Relaxed structures: amorphous SiO2/HfO2 with an oxide layer of 50% Al and 50% Te

Each slab has the added oxide between SiO2 below and HfO2 above. Learned potentials melted, quenched and relaxed it. DFT then relaxed only its middle, for up to 12 steps.

A slab (Al4Hf24O110Si24Te4), relaxed in r2SCAN:
166
Lattice="10.5 0 0 0 10.5 0 0 0 29" pbc="T T F"
O 9.397 2.346 5.066
O 0.727 4.237 5.1
O 8.346 4.826 5.074
O 1.41 1.772 5.536
Si 9.644 3.925 5.468
O 10.32 10.194 5.557
O 3.377 3.662 5.744
O 6.551 6.678 5.68
Si 10.37 1.303 5.853
Si 1.814 3.294 5.947
O 2.364 9.515 6.061
Si 7.235 5.285 6.19
O 6.019 4.172 6.335
O 4.699 8.564 6.285
Si 0.819 9.331 6.512
O 4.219 6.012 6.605
Si 4.443 4.417 6.728
Si 5.361 7.169 6.672
O 0.429 7.787 6.84
O 9.6 4.135 7.055
Si 3.451 9.07 7.19
O 9.992 1.498 7.434
O 1.483 3.366 7.545
O 7.773 5.666 7.699
O 2.749 7.837 8.027
O 0.869 9.965 8.012
Si 0.24 4.218 8.174
Si 1.226 7.245 8.189
O 5.928 7.349 8.2
O 4.053 10.207 8.192
O 4.112 3.984 8.252
O 0.948 5.666 8.285
Si 10.428 0.563 8.687
Si 7.066 6.478 8.892
O 8.957 10.346 9.058
O 6.309 0.505 9.416
Si 4.679 0.348 9.556
O 3.947 1.797 9.634
O 10.278 3.716 9.57
Si 4.461 3.313 9.683
O 8.102 7.378 9.717
O 0.706 7.748 9.665
O 6.288 5.608 9.992
Si 7.763 0.225 10.096
O 0.505 1.144 10.053
O 6.011 3.176 10.193
O 3.654 4.271 10.777
Si 6.808 4.377 10.929
O 8.471 1.396 11.001
O 4.321 10.06 10.956
O 7.447 9.502 11.125
Al 10.048 4.261 11.172
O 8.345 4.463 11.197
Si 0.388 7.346 11.2
Si 8.008 8.013 11.203
Si 10.075 1.386 11.389
O 0.453 5.753 11.47
O 9.496 7.946 11.753
O 10.467 2.789 12.075
Te 3.21 5.49 12.16
O 1.38 8.209 12.18
O 10.355 0.093 12.334
O 7.123 7.209 12.293
O 6.132 4.656 12.395
Si 3.951 0.125 12.454
O 4.356 1.665 12.527
O 4.623 6.685 12.762
O 2.373 10.481 12.788
Si 1.016 9.625 12.94
Si 6.159 6.15 12.986
O 3.6 4.373 13.548
O 4.682 9.792 13.694
Al 4.147 2.715 13.874
O 0.894 4.405 14.168
O 0.565 9.382 14.482
Te 0.925 2.471 14.64
O 6.623 6.023 14.566
O 9.473 6.198 14.565
O 2.746 2.191 14.807
O 5.56 2.726 14.829
Si 0.47 5.667 15.096
O 1.528 6.875 15.184
Si 4.557 9.582 15.297
O 8.413 2.926 15.628
Te 8.008 6.872 15.582
O 3.055 9.394 15.847
Hf 6.814 1.783 15.897
O 5.48 8.334 15.88
O 5.366 0.199 16.181
Te 4.119 6.281 16.198
Hf 1.253 8.71 16.187
O 7.955 10.34 16.326
O 0.639 2.675 16.432
O 0.204 5.154 16.6
O 3.026 4.757 16.704
O 8.077 5.59 16.928
Hf 9.366 3.662 17.143
Al 6.511 9.513 17.059
O 5.42 5.481 17.307
O 0.118 9.774 17.509
O 6.219 2.526 17.59
O 3.271 7.184 17.66
O 0.602 7.35 17.783
Al 8.956 10.497 17.87
O 9.422 1.734 18.019
O 6.948 7.948 17.951
O 3.508 1.862 18.077
Hf 4.32 3.681 18.136
Hf 1.588 5.497 18.267
O 7.086 0.015 18.601
O 8.197 3.995 18.882
O 0.336 4.063 18.88
Hf 6.989 5.692 18.885
O 3.065 4.654 19.249
Hf 0.399 8.503 19.377
O 2.235 9.351 19.368
O 4.829 9.379 19.41
Hf 3.515 0.582 19.492
Hf 6.946 2.359 19.5
O 5.778 4.127 19.523
O 9.078 9.389 19.461
Hf 3.666 7.779 19.631
Hf 10.491 2.333 19.697
Hf 7.123 8.74 19.767
O 1.697 6.846 20.017
O 8.267 6.823 19.992
O 5.436 6.857 20.035
O 1.655 1.357 20.112
O 5.222 1.45 20.166
O 8.691 1.598 20.271
O 3.475 2.778 21.756
O 6.976 2.779 21.757
O 10.469 2.781 21.759
O 3.475 8.029 21.768
O 6.976 8.031 21.77
O 10.468 8.033 21.771
O 3.477 0.251 21.954
O 6.978 0.251 21.957
O 10.476 0.253 21.957
O 3.478 5.504 21.96
O 6.979 5.504 21.962
O 10.478 5.506 21.964
Hf 1.727 1.367 22.24
Hf 5.229 1.366 22.24
Hf 8.726 1.369 22.242
Hf 1.727 6.619 22.254
Hf 5.229 6.618 22.253
Hf 8.727 6.622 22.257
Hf 3.478 4.029 23.343
Hf 6.978 4.028 23.345
Hf 10.477 4.03 23.346
Hf 3.477 9.284 23.349
Hf 6.977 9.284 23.351
Hf 10.476 9.286 23.352
O 1.726 2.736 23.71
O 5.227 2.735 23.712
O 8.725 2.736 23.717
O 1.724 7.99 23.724
O 5.226 7.989 23.725
O 8.724 7.99 23.732
O 1.731 5.176 23.776
O 5.227 5.175 23.775
O 8.729 5.177 23.778
O 1.728 10.431 23.771
O 5.226 10.431 23.771
O 8.727 10.433 23.774

A slab (Al4Hf24O110Si24Te4), relaxed in r2SCAN:
166
Lattice="10.5 0 0 0 10.5 0 0 0 29" pbc="T T F"
O 9.19 0.723 5.049
O 6.332 1.3 5.029
O 3.861 0.31 5.192
O 1.359 10.039 5.275
O 3.289 8.157 5.455
O 3.444 5.372 5.608
Si 7.74 1.018 5.803
Si 2.856 9.693 5.838
Si 10.483 0.13 5.92
Si 4.929 1.329 5.882
O 4.402 2.863 5.962
Si 3.821 6.833 6.235
O 5.456 6.79 6.252
O 7.414 4.981 6.521
O 1.947 3.514 6.607
Si 3.469 4.04 6.558
O 8.003 7.577 6.618
O 7.447 10.14 6.585
O 0.426 1.409 6.79
O 7.867 2.301 6.789
O 9.841 3.925 6.756
O 9.927 9.384 6.794
Si 6.879 6.454 6.946
Si 0.567 2.962 7.182
Si 8.284 3.799 7.217
Si 8.409 9.022 7.223
O 5.157 0.792 7.416
O 3.045 9.826 7.468
O 3.082 6.84 7.713
O 3.98 4.497 8.063
O 5.314 8.679 8.236
Si 4.472 10.071 8.241
O 6.716 6.516 8.566
O 0.556 2.949 8.8
O 8.104 3.951 8.809
O 8.279 9.181 8.815
Si 3.436 5.816 8.88
Si 5.739 7.533 9.348
O 2.121 5.418 9.674
O 4.485 6.627 9.836
O 4.233 10.458 9.778
O 1.916 1.127 10.227
Si 0.776 2.293 10.242
O 7.394 1.964 10.338
Si 7.49 3.596 10.273
Si 8.153 8.727 10.381
O 4.108 2.521 10.466
Si 3.459 1.065 10.631
O 6.588 8.187 10.56
O 9.955 1.522 10.745
O 6.029 4.2 10.723
O 9.234 7.699 10.914
O 1.273 3.478 11.22
Si 1.918 4.979 11.223
Si 8.468 1.149 11.256
O 8.166 10.089 11.277
Si 4.672 3.677 11.45
O 8.534 4.047 11.471
O 3.486 4.734 11.759
O 1.038 6.094 11.92
O 3.678 0.581 12.195
Al 10.376 7.383 12.214
O 0.519 8.969 12.659
O 8.304 1.774 12.764
O 5.018 2.918 12.898
Si 8.766 3.326 12.92
O 6.91 6.333 12.851
O 10.32 3.332 13.399
O 4.387 7.297 13.542
O 9.471 6.842 13.694
Te 6.153 7.804 13.667
Te 4.182 1.442 13.777
Si 0.989 9.777 13.95
O 5.792 0.494 14.035
O 0.69 0.893 13.964
O 7.937 4.096 14.097
Al 8.082 5.88 14.199
O 2.568 9.536 14.266
Si 0.359 2.353 14.581
O 1.627 6.852 14.614
Al 3.058 7.841 14.577
O 1.798 2.922 15.172
O 0.118 9.182 15.245
O 6.891 6.898 15.265
O 8.091 10.431 15.339
Si 6.604 0.614 15.519
Hf 10.485 7.116 15.527
O 9.717 2.439 15.727
O 6.712 2.201 15.808
O 8.981 5.572 15.905
O 3.649 7.765 16.185
Hf 8.111 3.49 16.326
O 5.797 10.251 16.556
O 8.962 8.237 16.803
Te 9.305 10.103 16.82
Te 2.059 3.741 16.932
Hf 7.65 6.732 17.312
O 3.68 2.892 17.407
O 0.866 6.994 17.388
O 7.095 4.813 17.615
O 1.057 2.397 17.742
Hf 2.662 8.301 17.714
O 1.13 9.597 17.957
O 6.163 7.764 18.059
O 8.234 2.678 18.192
Al 6.024 9.638 18.214
O 7.881 10.233 18.283
O 4.171 9.473 18.395
O 4.5 5.14 18.771
O 8.998 6.151 18.858
O 0.886 4.644 19.058
Hf 4.47 3.368 19.248
O 2.736 6.942 19.177
O 5.842 0.762 19.324
Hf 0.579 6.569 19.309
Hf 7.875 1.426 19.646
Hf 7.854 4.633 19.612
O 9.938 0.955 19.726
Hf 0.867 2.709 19.728
Hf 4.944 6.946 19.71
O 2.376 0.983 19.784
Hf 0.846 10.003 19.848
O 10.2 8.374 20.144
Hf 4.091 10.46 20.144
O 6.387 3.153 20.159
O 6.467 5.877 20.221
O 2.775 3.394 20.289
O 9.441 3.409 20.326
O 5.742 8.787 20.304
O 2.646 9.039 20.418
O 0.92 1.878 21.903
O 4.416 1.879 21.905
O 7.919 1.879 21.904
O 0.92 7.129 21.907
O 4.417 7.128 21.908
O 7.916 7.13 21.908
O 0.917 4.4 22.096
O 4.418 4.401 22.101
O 7.918 4.401 22.099
O 0.918 9.65 22.099
O 4.421 9.653 22.097
O 7.917 9.65 22.102
Hf 2.667 3.283 22.389
Hf 6.167 3.284 22.389
Hf 9.668 3.283 22.388
Hf 2.669 8.533 22.392
Hf 6.167 8.532 22.394
Hf 9.668 8.533 22.393
Hf 0.919 0.618 23.485
Hf 4.419 0.618 23.486
Hf 7.919 0.616 23.487
Hf 0.918 5.866 23.486
Hf 4.417 5.867 23.489
Hf 7.918 5.867 23.487
O 2.667 1.907 23.861
O 6.169 1.901 23.856
O 9.668 1.903 23.857
O 2.665 4.715 23.915
O 6.169 4.712 23.918
O 9.668 4.713 23.916
O 2.668 7.157 23.864
O 6.165 7.152 23.864
O 9.668 7.154 23.861
O 2.669 9.967 23.914
O 6.167 9.961 23.923
O 9.669 9.963 23.919

A slab (Al4Hf24O110Si24Te4), relaxed in r2SCAN:
166
Lattice="10.5 0 0 0 10.5 0 0 0 29" pbc="T T F"
O 3.067 4.83 5.099
O 5.625 4.54 5.219
O 4.667 7.1 5.167
O 2.52 8.545 5.294
O 5.421 1.825 5.48
O 1.335 2.779 5.508
Si 4.436 5.567 5.613
O 0.04 7.7 5.629
O 4.965 9.688 5.612
O 0.708 10.421 5.551
O 9.241 5.176 5.739
Si 4.02 8.399 5.903
O 3.071 0.876 6
O 7.597 3.036 5.978
Si 1.106 8.886 6.011
Si 1.522 1.25 6.114
Si 5.995 3.208 6.084
Si 2.011 4.146 6.141
Si 4.64 0.647 6.245
Si 10.241 6.297 6.407
O 1.077 5.396 6.595
Si 8.636 4.002 6.709
O 4.352 5.691 7.234
O 9.753 3.099 7.45
O 2.792 3.655 7.494
O 3.855 8.33 7.533
O 5.402 3.393 7.608
O 1.316 8.785 7.638
O 1.115 1.322 7.659
O 5.012 0.699 7.83
O 9.558 6.74 7.826
O 7.817 4.798 7.865
Si 4.153 4.334 8.093
Si 10.461 2.067 8.467
Si 2.661 8.774 8.555
Si 8.626 5.834 8.795
O 9.264 1.118 9.031
O 3.041 10.2 9.204
Si 4.397 0.558 9.299
O 4.148 4.818 9.615
O 0.762 2.715 9.714
O 9.637 4.964 9.731
O 7.622 6.641 9.756
O 2.333 7.838 9.84
O 4.01 2.009 9.944
O 5.464 10.369 10.325
Si 8.814 0.822 10.553
O 8.594 9.73 10.779
O 7.388 1.54 10.97
Si 4.356 5.214 11.172
Si 0.683 2.45 11.311
Si 10.068 5.201 11.275
Si 7.326 6.349 11.331
O 0.655 6.385 11.314
Si 2.021 7.291 11.349
O 10.02 1.341 11.508
Si 3.751 2.321 11.527
O 5.906 5.598 11.479
Si 6.156 0.638 11.592
O 3.333 6.358 11.665
O 2.172 1.999 11.845
O 4.011 3.844 11.964
O 0.223 3.876 11.953
O 8.619 5.561 11.973
O 7.249 7.758 12.092
Si 8.1 9.128 12.217
O 4.915 1.446 12.3
O 1.731 8.381 12.513
O 6.905 10.181 12.684
O 9.393 8.909 13.123
Al 0.432 8.349 13.705
O 0.159 1.492 14.119
O 0.438 6.783 14.473
Te 1.57 2.387 14.805
Te 7.924 1.804 15.028
Te 8.48 6.802 15.063
O 8.049 3.623 15.386
O 0.582 3.813 15.549
O 0.516 9.308 15.477
O 8.323 8.601 15.602
O 3.035 4.93 15.81
O 6.906 6.079 15.76
O 6.343 1.421 15.965
Hf 1.096 5.679 16.051
Te 2.384 9.32 16.113
O 2.043 1.193 16.296
O 9.029 0.969 16.388
Al 9.434 9.702 16.472
O 5.505 3.887 16.644
O 2.296 7.437 16.574
Al 7.172 4.55 16.717
O 9.466 6.267 16.656
Si 4.017 4.453 16.952
Hf 5.75 1.953 17.89
O 3.482 3.212 17.877
O 7.708 3.231 17.936
O 2.392 9.595 17.933
O 1.162 5.382 18.071
O 8.927 9.248 18.071
O 4.199 5.582 18.179
O 0.323 0.404 18.311
O 0.416 2.857 18.251
O 7.137 5.637 18.261
O 4.173 0.816 18.415
Hf 2.07 1.566 18.447
O 7.25 0.831 18.573
Hf 9.204 1.692 18.578
O 0.391 7.743 18.602
Hf 8.88 7.182 18.697
Hf 2.321 7.099 18.777
Al 5.654 6.722 18.884
O 4.315 7.938 18.926
O 6.928 7.949 19.038
O 5.657 3.15 19.628
Hf 0.518 4.247 19.713
Hf 7.467 4.256 19.796
Hf 0.334 9.425 19.805
Hf 3.844 9.731 19.794
Hf 7.532 9.705 19.822
Hf 3.893 4.201 19.883
O 2.215 3.076 20.031
O 9.167 3.131 20.049
O 9.21 5.635 20.052
O 2.158 0.452 20.216
O 2.157 8.442 20.242
O 9.216 0.447 20.276
O 2.312 5.648 20.273
O 5.633 5.656 20.329
O 9.139 8.348 20.362
O 5.67 10.385 20.374
O 0.44 4.47 21.939
O 3.937 4.468 21.941
O 7.437 4.469 21.939
O 0.439 9.72 21.938
O 3.937 9.718 21.939
O 7.439 9.719 21.936
O 0.44 1.747 22.132
O 3.939 1.746 22.133
O 7.438 1.746 22.132
O 0.44 6.996 22.133
O 3.939 6.995 22.136
O 7.44 6.995 22.132
Hf 2.188 0.633 22.422
Hf 5.688 0.633 22.421
Hf 9.189 0.633 22.421
Hf 2.188 5.882 22.424
Hf 5.689 5.882 22.424
Hf 9.189 5.882 22.423
Hf 0.44 3.218 23.522
Hf 3.939 3.217 23.523
Hf 7.439 3.217 23.522
Hf 0.439 8.469 23.522
Hf 3.94 8.468 23.523
Hf 7.44 8.468 23.52
O 2.19 2.071 23.947
O 5.689 2.072 23.947
O 9.188 2.071 23.946
O 2.186 4.513 23.899
O 5.688 4.514 23.898
O 9.189 4.511 23.895
O 2.189 7.322 23.948
O 5.69 7.323 23.946
O 9.189 7.321 23.947
O 2.187 9.763 23.896
O 5.69 9.764 23.895
O 9.187 9.762 23.893

A slab (Al4Hf24O110Si24Te4), relaxed in r2SCAN:
166
Lattice="10.5 0 0 0 10.5 0 0 0 29" pbc="T T F"
O 4.816 9.271 5.062
O 5.303 1.534 5.188
O 2.946 6.941 5.285
O 7.318 10.379 5.273
O 1.127 8.597 5.376
O 5.71 4.229 5.489
Si 5.718 0.02 5.636
O 1.994 0.681 5.706
O 5.503 6.865 5.77
Si 4.252 7.87 5.778
O 0.053 6.23 5.852
O 3.381 3.003 6.036
O 7.854 5.862 5.988
Si 1.434 7.113 5.971
O 9.991 10.393 5.979
O 0.699 2.908 6.146
Si 5.011 2.874 6.07
Si 1.025 9.971 6.205
Si 8.499 0.38 6.285
O 8.59 2.023 6.263
Si 6.28 5.552 6.277
Si 2.096 2.129 6.462
Si 9.253 5.872 6.82
Si 9.8 2.844 6.993
O 3.852 8.416 7.245
O 5.594 0.103 7.259
O 9.397 4.352 7.359
O 5.571 2.79 7.615
O 1.685 7.072 7.591
O 1.512 9.627 7.735
O 8.112 10.235 7.729
O 6.005 5.307 7.878
O 2.183 1.842 8.066
O 9.069 6.907 8.084
Si 2.499 8.381 8.126
O 10.091 1.973 8.329
Si 6.66 10.375 8.441
Si 5.738 3.947 8.754
Si 0.981 1.908 9.133
O 6.167 9.02 9.157
O 6.869 0.97 9.594
O 4.333 4.061 9.609
O 3.105 8.221 9.569
Si 9.221 6.987 9.778
O 6.873 3.696 9.866
O 0.875 0.608 10.077
O 1.08 3.216 10.081
O 7.845 7.591 10.43
O 0.052 7.806 10.378
O 9.317 5.544 10.502
Si 6.54 8.52 10.642
Si 3.59 7.609 10.971
Si 7.381 0.773 11.128
Si 3.992 4.497 11.148
O 3.438 6.013 11.112
O 8.981 0.98 11.28
O 5.165 7.91 11.271
Si 0.058 0.672 11.478
Si 6.727 3.488 11.488
O 6.96 9.779 11.589
Si 1.246 3.31 11.694
Si 0.827 8.248 11.796
O 6.553 1.923 11.904
O 2.833 3.628 11.907
O 2.475 8.357 11.879
O 5.397 4.309 11.965
O 8.135 3.887 12.125
Si 9.268 5.039 12.064
O 0.253 9.735 12.151
O 0.794 1.861 12.329
O 0.258 4.408 12.333
O 0.581 7.313 13.036
O 8.802 6.038 13.221
Al 9.787 7.088 14.135
O 9.265 8.696 14.579
Te 3.95 9.625 14.902
Te 0.276 9.774 15.025
O 5.389 0.308 15.148
O 2.696 0.347 15.477
O 9.783 0.749 15.605
O 10.47 6.255 15.602
Te 2.665 2.834 15.807
O 2.483 4.735 15.927
O 7.949 6.878 16.345
O 4.104 8.558 16.435
Te 8.915 5.279 16.555
O 0.562 8.887 16.64
Al 1.391 5.833 16.777
O 4.268 2.61 16.851
Al 8.781 0.526 17.043
Hf 5.935 0.991 16.969
O 7.665 1.929 17.042
O 7.474 9.813 17.032
O 1.539 2.35 17.206
O 0.125 4.815 17.524
Al 7.593 8.106 17.65
O 1.885 6.972 18.04
O 8.399 5.22 18.429
O 5.244 10.276 18.372
O 9.726 10.476 18.424
O 6.051 7.634 18.468
Hf 4.159 8.578 18.488
O 9.113 7.772 18.588
O 2.478 4.461 18.664
O 5.846 4.696 18.678
Hf 0.463 8.666 18.694
O 2.371 9.619 18.68
O 5.859 2.138 18.796
O 9.38 2.61 18.862
Hf 0.738 3.309 18.889
Hf 4.237 3.492 18.954
Hf 7.511 3.351 19.074
O 3.958 7.117 19.914
O 3.644 1.905 19.952
Hf 2.226 5.991 20.049
Hf 5.864 6.18 20.108
Hf 2.387 0.41 20.214
Hf 5.985 0.536 20.213
Hf 9.404 0.872 20.192
O 0.848 1.775 20.171
Hf 9.137 6.272 20.157
O 0.56 7.178 20.206
O 7.607 1.911 20.494
O 0.569 4.616 20.485
O 7.595 9.951 20.524
O 7.625 4.614 20.647
O 4.117 4.667 20.632
O 7.508 7.147 20.638
O 0.498 9.816 20.572
O 4.198 9.815 20.618
O 2.343 0.519 22.251
O 5.839 0.515 22.253
O 9.343 0.514 22.257
O 2.345 5.769 22.259
O 5.84 5.765 22.262
O 9.34 5.764 22.262
O 9.34 8.489 22.448
O 2.337 3.242 22.454
O 5.839 3.241 22.453
O 9.344 3.238 22.453
O 2.339 8.493 22.457
O 5.841 8.488 22.452
Hf 0.59 4.353 22.746
Hf 4.089 4.355 22.747
Hf 7.592 4.354 22.744
Hf 0.589 9.605 22.738
Hf 4.092 9.602 22.739
Hf 7.59 9.604 22.738
Hf 2.34 1.766 23.839
Hf 5.838 1.767 23.837
Hf 9.341 1.768 23.84
Hf 2.34 7.019 23.843
Hf 5.841 7.016 23.843
Hf 9.341 7.021 23.841
O 0.598 0.472 24.212
O 4.092 0.472 24.211
O 7.583 0.476 24.209
O 0.597 5.725 24.215
O 4.091 5.722 24.221
O 7.592 5.724 24.217
O 0.588 2.913 24.272
O 4.086 2.913 24.267
O 7.592 2.915 24.264
O 0.586 8.166 24.266
O 4.092 8.162 24.265
O 7.591 8.166 24.265

A slab (Al4Hf24O110Si24Te4), relaxed in r2SCAN:
166
Lattice="10.5 0 0 0 10.5 0 0 0 29" pbc="T T F"
O 3.835 1.949 5.139
O 5.42 7.312 5.138
O 4.566 9.791 5.221
O 7.179 9.641 5.299
O 4.214 4.76 5.386
O 2.009 0.063 5.572
O 0.617 8.298 5.629
O 9.753 10.49 5.631
O 2.869 7.014 5.677
Si 5.799 8.831 5.704
Si 3.579 0.453 5.782
O 0.619 5.64 5.765
Si 4.319 6.324 5.881
O 7.817 1.751 5.988
Si 3.627 3.347 5.985
Si 8.202 0.136 6.111
Si 0.658 9.84 6.127
O 2.006 3.444 6.162
Si 1.352 7.005 6.225
O 9.778 3.491 6.273
Si 0.667 4.243 6.595
Si 8.435 2.931 6.973
O 5.976 8.555 7.297
O 3.978 0.544 7.36
O 4.425 3.103 7.381
O 7.401 4.099 7.496
O 4.625 6.351 7.484
O 0.725 9.852 7.736
O 8.092 10.269 7.706
O 1.272 7.04 7.859
Si 4.677 1.736 8.219
O 0.771 4.534 8.194
O 8.822 2.155 8.34
Si 5.634 7.336 8.31
O 6.238 1.427 8.543
Si 7.788 0.97 8.754
O 6.863 6.361 8.759
Si 7.139 4.792 8.913
Si 1.309 5.828 8.996
Si 1.042 9.677 9.329
O 3.877 1.937 9.592
O 4.869 7.965 9.594
O 2.612 9.227 9.583
O 5.869 4.226 9.751
O 8.435 4.605 9.846
O 2.667 5.513 9.796
O 10.418 8.706 10.027
O 0.993 0.57 10.168
O 0.282 6.186 10.175
O 7.908 0.471 10.273
Si 3.74 8.591 10.556
Si 10.136 7.412 11.002
Si 4.199 2.144 11.148
Si 5.582 4.705 11.291
O 8.644 6.79 11.313
O 5.679 1.521 11.363
Si 8.46 5.17 11.37
Al 3.087 5.88 11.432
Si 7.182 1.006 11.616
O 4.818 6.073 11.554
O 2.797 7.671 11.572
Si 1.417 0.887 11.713
O 4.541 9.464 11.685
O 4.432 3.633 11.763
O 2.868 1.607 11.86
O 7.013 4.802 12.047
O 0.298 1.924 12.228
O 8.138 2.114 12.243
O 9.581 4.321 12.167
O 0.238 7.628 12.455
O 6.905 10.284 12.642
Si 9.537 2.79 12.716
O 1.508 10.083 12.657
Al 1.696 8.381 12.908
Si 5.378 9.817 13.024
O 2.558 5.37 13.073
O 4.516 0.525 13.765
O 5.705 8.79 14.211
O 9.555 2.801 14.303
O 2.494 7.783 14.396
Te 3.498 6.204 14.464
O 9.932 5.781 15.113
O 10.374 8.834 15.128
O 8.313 0.046 15.375
Te 10.172 0.18 15.386
Al 9.593 4.087 15.45
Al 6.856 9.441 15.375
Te 4.416 1.305 15.494
O 2.784 5.346 15.999
Hf 9.387 7.309 16.036
O 7.963 4.159 16.12
O 7.452 7.927 16.075
O 2.983 0.325 16.175
O 5.962 0.359 16.159
O 0.449 3.588 16.449
O 0.116 0.263 17.294
O 3.27 2.484 17.53
Hf 1.976 4.105 17.456
O 10.465 7.94 17.735
O 8.584 6.193 17.752
O 8.433 2.247 17.94
O 5.96 2.546 17.876
Hf 7.453 4.154 17.912
O 6.056 5.895 17.919
O 5.651 9.233 18.019
O 8.232 9.485 17.953
Hf 2.019 0.918 18.104
Hf 7.124 0.701 18.218
Te 1.935 7.558 18.173
Hf 7.127 7.744 18.252
O 2.496 9.407 18.446
O 1.111 5.603 18.589
O 1.104 2.722 18.818
O 3.518 4.376 19.164
Hf 4.59 2.595 19.301
Hf 9.799 9.463 19.321
Hf 9.773 2.251 19.436
O 9.059 4.244 19.444
Hf 9.815 6.162 19.37
O 3.5 7.403 19.413
O 3.514 0.832 19.503
Hf 4.843 5.82 19.487
Hf 4.397 9.418 19.487
O 0.696 0.506 19.834
O 8.627 0.583 19.776
O 8.64 7.769 19.783
O 5.961 0.671 19.853
O 6.049 4.14 19.934
O 0.868 7.772 19.89
O 5.96 7.635 19.956
O 4.877 2.418 21.542
O 10.131 2.402 21.543
O 4.88 5.908 21.542
O 10.135 5.905 21.545
O 4.879 9.405 21.535
O 10.128 9.411 21.538
O 2.156 2.412 21.742
O 7.405 2.411 21.737
O 2.158 5.909 21.738
O 7.41 5.906 21.732
O 2.155 9.41 21.73
O 7.402 9.407 21.741
Hf 1.04 0.659 22.024
Hf 6.293 0.66 22.024
Hf 1.043 4.16 22.029
Hf 6.289 4.16 22.027
Hf 1.043 7.66 22.022
Hf 6.292 7.655 22.023
Hf 3.626 2.411 23.128
Hf 8.877 2.407 23.125
Hf 3.628 5.91 23.128
Hf 8.876 5.905 23.125
Hf 3.626 9.409 23.118
Hf 8.879 9.406 23.123
O 2.479 0.658 23.549
O 4.919 0.661 23.49
O 10.17 0.655 23.497
O 4.92 4.162 23.502
O 10.169 4.155 23.499
O 2.479 7.663 23.549
O 4.92 7.66 23.494
O 10.17 7.662 23.491
O 7.73 0.66 23.551
O 2.479 4.163 23.559
O 7.728 4.16 23.553
O 7.73 7.652 23.551
